Relaxed structures from a DFT study of N on O's site in amorphous Ga-Zn oxide (Ga:Zn = 1:1)

They can include metastable forms and reference structures, such as a clean host or a free molecule. Learned potentials proposed many of the starting structures, and made any amorphous part.

A periodic cell (Ga36NO89Zn36, charge +1), relaxed in r2SCAN:
162
Lattice="12.7133 0 0 0 12.7133 0 0 0 12.7133" pbc="T T T"
Zn 3.651 8.967 0.072
Zn 2.676 12.16 0.138
O 2.945 1.516 0.156
Ga 6.917 9.313 0.181
O 9.665 3.549 0.423
Ga 4.473 6.05 0.46
O 8.032 10.736 0.512
O 5.244 9.848 0.612
O 12.525 9.089 0.719
Zn 5.011 1.769 0.85
Ga 1.434 2.361 0.845
O 0.408 6.474 0.8
O 2.974 5.027 0.856
O 5.796 12.596 0.994
O 7.04 2.499 1.081
Zn 12.382 12.319 1.116
Ga 7.691 12.467 1.108
O 7.538 7.919 1.208
O 10.745 11.342 1.389
O 0.127 1.337 1.55
Ga 6.385 4.145 1.497
Zn 9.339 8.255 1.672
Zn 9.573 4.882 1.787
Zn 1.183 7.91 1.837
O 3.008 8.214 1.765
Ga 5.003 11.111 1.943
O 3.181 11.397 1.886
O 10.391 6.631 2.007
O 4.803 3.334 2.187
O 5.139 6.384 2.203
Ga 11.769 9.825 2.298
O 1.776 3.139 2.479
O 7.598 4.952 2.634
Ga 3.125 4.325 2.737
Zn 6.967 6.868 2.702
O 0.191 11.176 2.727
O 8.228 12.698 2.82
Ga 3.866 7.383 3.144
O 10.026 9.5 3.055
Zn 9.82 11.675 3.155
O 12.587 8.29 3.308
Ga 1.905 11.302 3.278
Zn 0.799 1.606 3.437
O 6.083 10.752 3.374
O 9.908 3.965 3.486
Ga 11.485 6.773 3.481
O 2.773 5.96 3.621
O 12.507 5.284 3.763
Ga 5.133 2.511 3.88
O 4.924 0.735 4.003
Zn 6.648 12.548 3.982
O 1.876 0.192 4.123
Ga 8.209 3.832 4.15
O 2.066 9.745 4.295
Ga 11.489 3.912 4.401
O 7.602 7.669 4.439
O 4.651 8.449 4.427
O 6.846 2.667 4.477
O 3.771 3.551 4.497
O 12.153 2.262 4.604
Zn 6.446 9.319 4.588
Zn 9.493 8.567 4.701
Zn 1.376 5.603 4.876
O 10.297 12.183 5.044
O 10.734 7.172 5.124
Zn 0.511 8.855 5.135
Zn 3.411 0.294 5.227
Ga 3.524 9.631 5.343
Zn 10.799 1.277 5.566
O 8.142 4.944 5.659
O 9.185 2.459 5.78
O 4.024 11.283 5.843
Ga 7.414 6.609 5.982
O 7.124 12.49 5.964
O 0.871 7.077 6.138
Zn 8.662 11.441 6.074
Zn 7.429 1.711 6.166
Ga 3.045 3.322 6.159
O 1.455 4.168 6.155
O 9.604 9.81 6.16
O 11.201 4.499 6.252
Zn 11.29 10.991 6.27
Zn 11.632 6.413 6.649
O 0.11 9.998 6.628
O 2.997 1.561 6.702
Ga 9.458 4.034 6.697
N 6.486 9.565 6.681
O 5.655 6.582 6.756
Zn 5.664 11.414 6.814
O 3.415 8.553 6.907
Zn 0.007 3.358 7.147
O 4.421 3.791 7.344
O 11.54 1.839 7.355
Ga 5.23 8.335 7.388
O 8.392 6.995 7.455
Ga 2.116 7.35 7.469
Zn 9.116 8.72 7.707
O 6.873 2.217 7.949
O 7.45 9.876 7.866
Ga 4.89 5.411 7.983
O 10.717 11.843 8.063
Zn 5.015 2.164 8.199
Zn 1.057 10.31 8.256
Zn 2.206 1.149 8.388
O 3.11 6.02 8.371
O 9.016 4.125 8.459
O 11.627 6.292 8.624
Ga 10.869 0.879 8.724
O 5.098 11.094 8.661
O 1.201 8.276 8.789
O 2.02 11.872 8.843
O 1.049 3.612 8.886
Zn 7.858 5.769 8.875
O 10.571 8.941 8.995
Ga 8.151 2.637 9.191
O 5.359 8.481 9.191
O 4.039 1.018 9.303
Ga 12.105 7.926 9.309
O 9.117 1.059 9.435
O 5.998 5.48 9.485
Ga 6.414 10.049 9.541
Ga 10.912 10.685 9.47
Ga 3.741 11.859 9.535
Ga 2.405 4.68 9.554
Ga 10.679 5.361 10.002
O 12.66 10.605 10.037
O 11.975 1.005 10.165
O 9.07 6.254 10.229
Ga 0.156 2.679 10.272
O 11.227 3.604 10.284
O 3.762 3.697 10.338
O 1.723 1.529 10.368
O 6.966 11.62 10.519
Zn 0.717 12.455 10.497
Zn 5.693 7.204 10.56
Zn 2.009 7.668 10.668
Ga 8.57 12.497 10.702
O 7.618 3.193 10.841
O 1.766 5.805 10.871
O 9.873 11.231 10.854
Ga 3.485 1.917 10.979
Zn 5.721 3.849 10.988
O 12.56 8.133 11.07
O 7.132 8.747 11.087
Zn 8.871 7.801 11.203
O 3.875 11.861 11.354
O 2.277 9.309 11.53
O 5.262 1.841 11.61
Zn 5.654 12.586 11.595
O 11.235 5.803 11.748
Ga 0.541 9.859 11.787
O 4.316 7.285 11.869
O 8.435 0.681 12.335
O 0.609 3.527 12.269
Zn 11.288 3.919 12.275
O 0.83 11.674 12.338
Ga 8.285 2.558 12.455
O 10.075 8.48 12.512
O 5.862 4.939 12.638
Ga 1.394 5.256 12.598
Ga 11.704 7.374 12.592
Zn 9.882 10.472 12.632

A periodic cell (Ga36NO89Zn36, charge +1), relaxed in HSE06:
162
Lattice="12.7133 0 0 0 12.7133 0 0 0 12.7133" pbc="T T T"
O 2.934 1.521 0.145
Zn 3.656 8.939 0.087
Zn 2.682 12.166 0.138
Ga 6.915 9.306 0.186
O 9.663 3.544 0.414
Ga 4.479 6.037 0.472
O 8.028 10.731 0.504
O 5.246 9.844 0.612
O 12.525 9.097 0.705
Zn 5.011 1.762 0.847
Ga 1.432 2.364 0.843
O 0.414 6.484 0.786
O 2.975 5.029 0.864
O 5.798 12.587 0.991
O 7.042 2.496 1.073
Zn 12.387 12.318 1.109
Ga 7.688 12.457 1.1
O 7.543 7.921 1.215
O 10.751 11.34 1.384
O 0.131 1.337 1.543
Ga 6.388 4.131 1.5
Zn 9.35 8.237 1.671
Zn 9.569 4.859 1.801
Zn 1.18 7.914 1.83
O 3.007 8.211 1.786
Ga 5.001 11.104 1.938
O 3.184 11.402 1.889
O 10.374 6.611 2.039
O 4.808 3.329 2.191
O 5.138 6.383 2.209
Ga 11.772 9.825 2.288
O 1.785 3.133 2.474
O 7.591 4.942 2.636
Ga 3.129 4.317 2.737
Zn 6.968 6.862 2.702
O 0.2 11.166 2.71
O 8.221 12.682 2.809
O 10.038 9.495 3.046
Zn 9.83 11.688 3.143
Ga 3.864 7.369 3.151
O 12.586 8.29 3.3
Ga 1.904 11.303 3.276
Zn 0.794 1.606 3.433
O 6.068 10.74 3.372
O 9.895 3.945 3.5
Ga 11.485 6.78 3.487
O 2.782 5.943 3.627
O 12.493 5.287 3.778
Ga 5.138 2.513 3.881
O 4.925 0.744 3.996
Zn 6.636 12.533 3.973
O 1.87 0.187 4.125
Ga 8.197 3.84 4.157
O 2.067 9.755 4.301
Ga 11.477 3.914 4.405
O 7.598 7.669 4.448
O 4.637 8.438 4.435
O 6.84 2.678 4.486
O 3.776 3.546 4.495
O 12.146 2.27 4.593
Zn 6.429 9.31 4.604
Zn 9.497 8.571 4.696
Zn 1.374 5.592 4.874
O 10.306 12.187 5.04
O 10.75 7.19 5.129
Zn 0.519 8.852 5.133
Zn 3.411 0.293 5.217
Ga 3.522 9.63 5.342
Zn 10.803 1.286 5.566
O 8.139 4.951 5.66
O 9.18 2.454 5.794
O 4.026 11.279 5.834
O 7.121 12.486 5.949
Ga 7.41 6.614 5.99
O 1.461 4.152 6.149
O 0.884 7.072 6.139
Zn 8.677 11.467 6.051
Zn 7.424 1.706 6.166
Ga 3.057 3.33 6.157
O 9.591 9.819 6.152
O 11.188 4.497 6.255
Zn 11.282 10.988 6.284
Zn 11.64 6.406 6.645
O 0.115 10.008 6.618
O 3.041 1.571 6.709
Ga 9.446 4.029 6.696
N 6.487 9.561 6.706
O 5.655 6.592 6.77
Zn 5.662 11.411 6.808
O 3.415 8.557 6.908
Zn 0.005 3.366 7.151
O 4.422 3.813 7.343
O 11.553 1.832 7.358
Ga 5.223 8.341 7.4
O 8.387 6.998 7.457
Ga 2.121 7.354 7.469
Zn 9.11 8.727 7.699
O 7.428 9.858 7.86
O 6.854 2.173 7.954
Ga 4.89 5.423 7.994
O 10.724 11.851 8.072
Zn 4.99 2.161 8.169
Zn 1.056 10.32 8.247
Zn 2.216 1.137 8.381
O 8.98 4.1 8.444
O 3.108 6.026 8.375
O 11.63 6.31 8.628
Ga 10.867 0.886 8.724
O 5.101 11.116 8.662
O 1.201 8.28 8.781
O 2.025 11.876 8.842
O 1.048 3.631 8.89
Zn 7.874 5.761 8.879
O 10.585 8.962 8.969
Ga 8.129 2.617 9.184
O 5.348 8.503 9.201
O 4.035 1.023 9.31
Ga 12.104 7.946 9.295
O 9.117 1.054 9.435
O 6.001 5.498 9.486
Ga 6.405 10.061 9.532
Ga 10.917 10.693 9.473
Ga 3.741 11.868 9.537
Ga 2.407 4.687 9.561
Ga 10.706 5.383 10.015
O 12.663 10.611 10.034
O 11.974 1.021 10.159
O 9.089 6.25 10.228
Ga 0.159 2.688 10.262
O 11.243 3.625 10.282
O 3.761 3.699 10.334
O 1.719 1.542 10.358
O 6.972 11.613 10.516
Zn 0.711 12.468 10.496
Zn 5.69 7.221 10.566
Zn 1.987 7.675 10.655
Ga 8.573 12.492 10.7
O 7.611 3.171 10.837
O 1.781 5.808 10.882
O 9.878 11.233 10.854
Ga 3.479 1.923 10.975
Zn 5.721 3.846 10.998
O 12.559 8.147 11.054
O 7.132 8.732 11.1
Zn 8.855 7.772 11.236
O 3.875 11.859 11.349
O 2.276 9.295 11.549
O 5.25 1.839 11.612
Zn 5.651 12.586 11.591
O 11.244 5.813 11.757
Ga 0.553 9.869 11.784
O 4.329 7.273 11.89
O 8.429 0.675 12.33
O 0.613 3.535 12.279
Zn 11.29 3.923 12.271
O 0.835 11.68 12.328
Ga 8.286 2.551 12.451
O 10.082 8.47 12.517
Ga 1.4 5.258 12.602
Ga 11.722 7.388 12.575
Zn 9.876 10.467 12.632
O 5.863 4.929 12.651

A periodic cell (Ga36NO89Zn36, net moment 1 μB), relaxed in r2SCAN:
162
Lattice="12.7133 0 0 0 12.7133 0 0 0 12.7133" pbc="T T T"
Zn 3.658 8.986 0.06
O 2.916 1.531 0.152
Zn 2.636 12.18 0.158
Ga 6.912 9.335 0.264
Ga 4.454 6.042 0.409
O 9.671 3.568 0.451
O 5.224 9.878 0.619
O 8.029 10.75 0.598
O 12.504 9.101 0.729
Ga 1.403 2.361 0.843
O 2.975 5.002 0.836
O 0.382 6.457 0.811
Zn 4.995 1.801 0.862
O 5.792 12.647 1.019
O 7.033 2.519 1.099
Zn 12.352 12.327 1.122
Ga 7.695 12.492 1.166
O 7.519 7.938 1.288
Ga 6.372 4.162 1.511
O 10.724 11.358 1.45
O 0.096 1.348 1.564
O 2.97 8.129 1.675
Zn 9.333 8.246 1.713
Zn 9.57 4.876 1.834
Zn 1.135 7.931 1.831
Ga 4.981 11.17 1.928
O 3.16 11.406 1.891
O 10.377 6.62 2.047
O 4.803 3.32 2.211
O 5.129 6.34 2.16
Ga 11.744 9.847 2.327
O 1.755 3.134 2.474
Ga 3.128 4.281 2.736
O 7.594 4.917 2.675
Zn 6.954 6.814 2.717
O 0.226 11.165 2.676
O 8.218 0.013 2.879
Ga 3.813 7.316 3.066
O 10.029 9.471 3.085
Zn 9.844 11.757 3.244
O 12.589 8.305 3.327
O 6.078 10.767 3.309
Ga 1.899 11.307 3.297
Zn 0.775 1.606 3.451
O 9.921 3.927 3.507
Ga 11.472 6.803 3.516
O 2.762 5.903 3.61
O 12.499 5.313 3.791
Ga 5.155 2.472 3.903
O 4.948 0.694 4.023
O 1.884 0.205 4.122
Zn 6.69 12.474 4.091
Ga 8.233 3.771 4.201
O 4.558 8.413 4.303
O 2.034 9.77 4.343
Ga 11.499 3.929 4.428
O 7.606 7.631 4.418
Zn 6.364 9.239 4.392
O 6.845 2.647 4.542
O 3.764 3.494 4.498
O 12.216 2.311 4.681
Zn 9.475 8.612 4.756
Zn 1.376 5.61 4.895
O 10.544 12.212 4.953
Zn 3.42 0.296 5.221
O 10.738 7.21 5.161
Zn 0.463 8.895 5.177
Ga 3.532 9.585 5.326
Zn 10.849 1.25 5.592
O 8.187 4.925 5.685
O 9.203 2.451 5.786
O 3.979 11.257 5.867
Ga 7.453 6.584 5.958
O 0.905 7.097 6.149
O 7.06 12.47 6.077
Zn 7.482 1.643 6.223
Ga 3.056 3.311 6.173
O 1.486 4.192 6.192
O 9.477 9.781 6.247
O 11.216 4.523 6.272
N 6.316 9.655 6.311
Zn 11.109 10.987 6.3
O 2.978 1.547 6.698
Ga 9.495 4.004 6.734
Zn 11.647 6.442 6.668
O 5.682 6.589 6.715
O 12.684 9.963 6.679
Zn 8.07 10.967 6.77
O 3.486 8.542 6.913
Zn 5.541 11.456 6.91
Zn 0.022 3.367 7.155
O 4.448 3.792 7.335
Ga 5.34 8.38 7.316
O 11.501 1.895 7.4
O 8.349 7.039 7.463
Ga 2.158 7.37 7.474
Zn 9.127 8.695 7.903
O 6.913 2.258 7.987
Ga 4.911 5.429 7.956
O 10.818 11.855 8.131
Zn 5.057 2.203 8.254
Zn 0.972 10.343 8.252
Zn 2.245 1.092 8.386
O 3.141 6.031 8.374
O 9.046 4.149 8.492
O 11.66 6.291 8.634
O 8.136 10.252 8.607
Ga 10.884 0.883 8.762
O 1.256 8.281 8.808
O 5.179 11.039 8.757
O 2.061 11.829 8.85
O 1.034 3.662 8.907
Zn 7.844 5.786 8.867
O 5.71 8.477 9.079
O 10.647 8.898 9.1
Ga 8.191 2.652 9.236
O 4.083 0.988 9.294
Ga 12.178 7.91 9.338
O 9.135 1.066 9.486
O 5.995 5.479 9.477
Ga 10.853 10.669 9.517
Ga 2.42 4.696 9.552
Ga 6.636 10.101 9.648
Ga 3.777 11.82 9.572
Ga 10.663 5.376 9.985
O 12.647 10.612 10.062
O 11.985 1.042 10.208
O 9.065 6.301 10.204
O 1.737 1.526 10.326
Ga 0.161 2.705 10.277
O 11.217 3.624 10.29
O 3.773 3.684 10.302
Zn 5.716 7.258 10.531
Zn 0.699 12.457 10.498
Zn 2.048 7.682 10.697
O 6.959 11.693 10.697
Ga 8.592 12.505 10.765
O 7.635 3.205 10.877
O 1.797 5.814 10.886
Ga 3.48 1.908 10.968
Zn 5.73 3.856 10.982
O 9.946 11.3 10.96
O 12.625 8.115 11.104
Zn 8.876 7.833 11.207
O 7.133 8.76 11.196
O 3.851 11.918 11.387
O 2.293 9.353 11.524
O 5.242 1.887 11.627
O 11.211 5.829 11.735
Zn 5.63 12.637 11.658
O 4.312 7.292 11.817
Ga 0.541 9.873 11.791
O 0.596 3.53 12.257
Zn 11.269 3.95 12.268
O 0.808 11.693 12.347
O 8.483 0.701 12.409
Ga 8.297 2.565 12.495
O 10.066 8.481 12.543
O 5.862 4.937 12.633
Ga 1.385 5.26 12.602
Ga 11.699 7.386 12.595
Zn 9.868 10.478 12.698

A periodic cell (Ga36NO89Zn36, net moment 1 μB), relaxed in HSE06:
162
Lattice="12.7133 0 0 0 12.7133 0 0 0 12.7133" pbc="T T T"
O 2.906 1.535 0.143
Zn 3.663 8.955 0.071
Zn 2.64 12.185 0.157
Ga 6.911 9.33 0.264
O 9.672 3.562 0.443
Ga 4.465 6.03 0.425
O 5.226 9.875 0.611
O 8.024 10.746 0.59
O 12.502 9.108 0.715
Ga 1.402 2.365 0.843
O 2.979 5.005 0.845
O 0.39 6.469 0.795
Zn 4.994 1.793 0.86
O 5.793 12.639 1.015
O 7.037 2.51 1.092
Zn 12.359 12.325 1.12
Ga 7.692 12.484 1.159
O 7.519 7.94 1.292
Ga 6.377 4.142 1.518
O 10.728 11.358 1.452
O 0.1 1.349 1.558
O 2.969 8.131 1.698
Zn 9.341 8.224 1.707
Zn 9.569 4.851 1.846
Zn 1.132 7.938 1.824
Ga 4.98 11.161 1.916
O 3.164 11.412 1.892
O 10.366 6.598 2.071
O 4.81 3.31 2.217
O 5.128 6.339 2.171
Ga 11.744 9.845 2.319
O 1.767 3.128 2.47
Ga 3.135 4.274 2.739
O 7.59 4.904 2.677
Zn 6.958 6.803 2.713
O 0.235 11.151 2.66
O 8.208 0.001 2.869
Ga 3.811 7.306 3.076
O 10.042 9.453 3.072
Zn 9.854 11.785 3.238
O 12.589 8.305 3.321
O 6.061 10.756 3.304
Ga 1.899 11.306 3.294
Zn 0.774 1.607 3.448
O 9.911 3.91 3.52
Ga 11.47 6.812 3.52
O 2.77 5.889 3.616
O 12.485 5.318 3.805
Ga 5.159 2.472 3.91
O 4.95 0.702 4.031
O 1.879 0.2 4.118
Zn 6.678 12.457 4.086
Ga 8.226 3.777 4.211
O 4.545 8.403 4.314
O 2.042 9.779 4.345
Ga 11.489 3.933 4.433
O 7.598 7.625 4.423
Zn 6.351 9.225 4.385
O 3.772 3.494 4.5
O 6.842 2.656 4.55
O 12.212 2.322 4.67
Zn 9.478 8.616 4.751
Zn 1.374 5.601 4.893
O 10.563 12.22 4.947
Zn 3.414 0.29 5.218
O 10.746 7.221 5.163
Zn 0.478 8.895 5.173
Ga 3.535 9.589 5.329
Zn 10.855 1.261 5.589
O 8.185 4.932 5.688
O 9.198 2.451 5.796
O 3.98 11.254 5.87
Ga 7.443 6.587 5.964
O 7.064 12.466 6.07
Zn 7.477 1.642 6.224
Ga 3.064 3.316 6.17
O 1.491 4.181 6.186
O 0.913 7.093 6.15
O 9.474 9.794 6.235
O 11.204 4.521 6.276
N 6.296 9.639 6.312
Zn 11.114 10.993 6.299
O 3.005 1.556 6.703
Ga 9.486 4.002 6.733
Zn 11.655 6.436 6.662
O 5.678 6.59 6.728
O 12.699 9.98 6.665
Zn 8.102 11.006 6.78
O 3.48 8.541 6.913
Zn 5.545 11.454 6.911
Zn 0.021 3.375 7.158
O 4.445 3.807 7.337
Ga 5.326 8.374 7.329
O 11.514 1.888 7.403
O 8.33 7.05 7.465
Ga 2.159 7.37 7.474
Zn 9.12 8.709 7.887
O 6.897 2.218 7.995
Ga 4.908 5.434 7.968
O 10.81 11.863 8.135
Zn 5.037 2.202 8.236
Zn 0.974 10.354 8.243
Zn 2.251 1.08 8.38
O 3.137 6.034 8.378
O 9.013 4.126 8.479
O 11.659 6.308 8.637
O 8.12 10.255 8.596
Ga 10.881 0.888 8.761
O 1.251 8.283 8.799
O 5.178 11.055 8.761
O 1.034 3.679 8.913
Zn 7.859 5.78 8.87
O 2.065 11.833 8.85
O 5.689 8.496 9.088
O 10.655 8.919 9.069
Ga 8.172 2.635 9.232
O 4.077 0.992 9.301
Ga 12.172 7.931 9.322
O 9.136 1.064 9.489
O 5.998 5.492 9.477
Ga 10.858 10.678 9.517
Ga 2.422 4.7 9.56
Ga 6.629 10.111 9.64
Ga 3.776 11.828 9.573
Ga 10.688 5.398 10
O 12.648 10.618 10.059
O 11.984 1.056 10.199
O 9.083 6.298 10.203
O 1.732 1.538 10.319
Ga 0.163 2.713 10.268
O 11.232 3.645 10.289
O 3.772 3.683 10.299
Zn 5.714 7.268 10.534
Zn 0.694 12.469 10.499
Zn 2.018 7.688 10.681
O 6.963 11.694 10.694
Ga 8.594 12.502 10.765
O 7.63 3.184 10.876
O 1.814 5.815 10.897
Ga 3.473 1.912 10.965
Zn 5.73 3.85 10.997
O 9.945 11.296 10.957
O 12.617 8.128 11.086
Zn 8.866 7.813 11.23
O 7.136 8.752 11.199
O 3.848 11.917 11.382
O 2.289 9.336 11.542
O 5.23 1.885 11.629
O 11.217 5.838 11.745
Zn 5.626 12.635 11.653
O 4.334 7.28 11.842
Ga 0.55 9.881 11.788
O 0.603 3.539 12.268
Zn 11.273 3.953 12.265
O 0.811 11.696 12.339
O 8.483 0.694 12.408
Ga 8.301 2.556 12.492
O 10.073 8.475 12.546
Ga 1.396 5.262 12.607
Ga 11.714 7.399 12.581
O 5.864 4.924 12.651
Zn 9.864 10.479 12.7

A periodic cell (Ga36NO89Zn36, charge -1), relaxed in r2SCAN:
162
Lattice="12.7133 0 0 0 12.7133 0 0 0 12.7133" pbc="T T T"
Zn 3.661 8.992 0.047
Zn 2.636 12.182 0.147
O 2.917 1.535 0.154
Ga 6.917 9.33 0.264
Ga 4.436 6.051 0.405
O 9.666 3.57 0.458
O 5.227 9.89 0.588
O 8.035 10.744 0.602
O 12.502 9.102 0.73
Ga 1.401 2.362 0.838
O 2.969 4.992 0.83
O 0.375 6.452 0.82
Zn 4.999 1.809 0.857
O 5.793 12.655 1.008
O 7.021 2.54 1.098
Zn 12.362 12.321 1.124
Ga 7.694 12.483 1.172
O 7.51 7.934 1.294
O 0.073 1.359 1.541
Ga 6.352 4.182 1.516
O 10.726 11.363 1.463
O 2.969 8.077 1.626
Zn 9.324 8.238 1.718
Zn 9.557 4.877 1.845
Zn 1.132 7.937 1.83
Ga 4.979 11.173 1.909
O 3.158 11.389 1.868
O 10.381 6.615 2.039
O 4.795 3.318 2.217
O 5.122 6.326 2.156
Ga 11.741 9.846 2.335
O 1.742 3.138 2.469
Ga 3.121 4.277 2.738
O 7.583 4.926 2.678
Zn 6.933 6.834 2.741
O 0.24 11.151 2.664
O 8.216 0.018 2.882
Ga 3.801 7.315 3.058
O 10.034 9.455 3.086
O 12.596 8.303 3.33
O 6.084 10.772 3.271
Ga 1.912 11.295 3.298
Zn 9.851 11.781 3.254
Zn 0.744 1.61 3.435
O 9.902 3.925 3.517
Ga 11.467 6.809 3.515
O 2.748 5.9 3.602
O 12.488 5.313 3.789
Ga 5.151 2.464 3.912
O 4.93 0.689 4.025
O 1.878 0.222 4.06
Zn 6.681 12.453 4.109
Ga 8.208 3.785 4.206
O 4.548 8.42 4.264
O 2.072 9.746 4.315
Ga 11.481 3.939 4.439
O 7.623 7.625 4.412
Zn 6.344 9.273 4.425
O 6.842 2.639 4.549
O 3.76 3.498 4.503
O 12.21 2.325 4.681
Zn 9.463 8.616 4.77
Zn 1.363 5.628 4.894
O 10.609 12.222 4.933
Zn 3.374 0.322 5.218
O 10.723 7.192 5.155
Zn 0.502 8.912 5.176
Ga 3.576 9.604 5.343
Zn 10.858 1.254 5.61
O 8.176 4.929 5.691
O 9.209 2.442 5.813
O 3.804 11.305 5.934
Ga 7.47 6.615 5.972
O 7.059 12.436 6.064
Zn 7.51 1.58 6.226
Ga 3.046 3.331 6.179
O 1.481 4.223 6.201
O 0.9 7.106 6.154
O 11.206 4.524 6.282
N 6.335 9.635 6.303
O 9.536 9.765 6.271
Zn 11.103 10.991 6.311
O 2.901 1.572 6.682
Ga 9.478 4.013 6.736
Zn 11.635 6.453 6.671
O 5.71 6.577 6.731
O 12.707 9.977 6.671
Zn 7.945 10.768 6.753
Zn 5.482 11.374 6.825
O 3.511 8.517 6.901
Zn 0.024 3.379 7.162
O 4.445 3.79 7.343
Ga 5.407 8.407 7.294
O 11.53 1.886 7.413
O 8.419 6.998 7.469
Ga 2.175 7.38 7.465
Zn 9.13 8.685 7.917
O 6.937 2.267 7.979
Ga 4.916 5.434 7.956
O 10.868 11.855 8.147
Zn 5.087 2.204 8.25
Zn 0.974 10.355 8.247
Zn 2.233 1.097 8.382
O 3.144 6.027 8.376
O 9.06 4.148 8.504
O 11.67 6.288 8.638
O 8.221 10.256 8.691
O 5.207 11.068 8.749
Ga 10.9 0.878 8.775
O 1.27 8.279 8.811
O 1.031 3.67 8.916
Zn 7.845 5.783 8.874
O 2.057 11.838 8.87
O 5.716 8.491 9.084
O 10.653 8.874 9.132
Ga 8.205 2.648 9.24
O 4.079 1.008 9.269
Ga 12.197 7.905 9.346
O 9.149 1.064 9.497
O 5.998 5.474 9.484
Ga 10.828 10.655 9.52
Ga 3.795 11.832 9.547
Ga 2.422 4.7 9.554
Ga 6.653 10.111 9.627
Ga 10.662 5.373 9.98
O 12.638 10.601 10.064
O 11.99 1.045 10.229
O 9.062 6.285 10.223
O 1.739 1.53 10.329
Ga 0.166 2.708 10.287
O 11.216 3.621 10.294
O 3.768 3.689 10.314
Zn 5.726 7.273 10.529
Zn 0.699 12.448 10.49
Zn 2.075 7.686 10.691
O 6.968 11.689 10.714
Ga 8.601 12.498 10.771
O 7.637 3.202 10.879
O 1.797 5.819 10.888
Ga 3.483 1.904 10.96
Zn 5.729 3.865 10.978
O 9.978 11.321 10.985
O 12.642 8.103 11.114
Zn 8.889 7.847 11.187
O 7.141 8.745 11.206
O 3.845 11.96 11.366
O 2.297 9.366 11.516
O 5.244 1.891 11.62
O 11.222 5.828 11.73
Zn 5.635 12.64 11.652
O 4.301 7.291 11.798
Ga 0.54 9.87 11.785
O 0.593 3.532 12.254
Zn 11.261 3.951 12.269
O 0.808 11.691 12.344
O 8.479 0.703 12.417
Ga 8.29 2.566 12.501
O 10.068 8.479 12.545
O 5.847 4.945 12.63
Ga 1.379 5.264 12.601
Ga 11.698 7.383 12.599
Zn 9.876 10.475 12.709
